Relaxed structures from a DFT study of the gas-phase reaction HF + SiH(NH2)3 → H2 + SiF(NH2)3; second reactant: a molecular model of a hydride on nitride, surface modeled: silicon nitride

They can include metastable forms and fragments. Learned potentials proposed many of the starting structures.

A free molecule (1 F, 6 H, 3 N and 1 Si atoms, singlet), relaxed in ωB97X-D3(BJ):
11
pbc="F F F"
N -1.053 0.897 0.905
H -1.928 1.322 0.64
H -0.536 1.469 1.552
Si -0.255 -0.179 -0.156
N 0.711 -1.169 0.826
H 1.399 -1.786 0.425
H 0.389 -1.477 1.73
N 0.757 0.35 -1.427
H 0.365 0.626 -2.313
H 1.631 0.815 -1.239
F -1.478 -0.868 -0.944
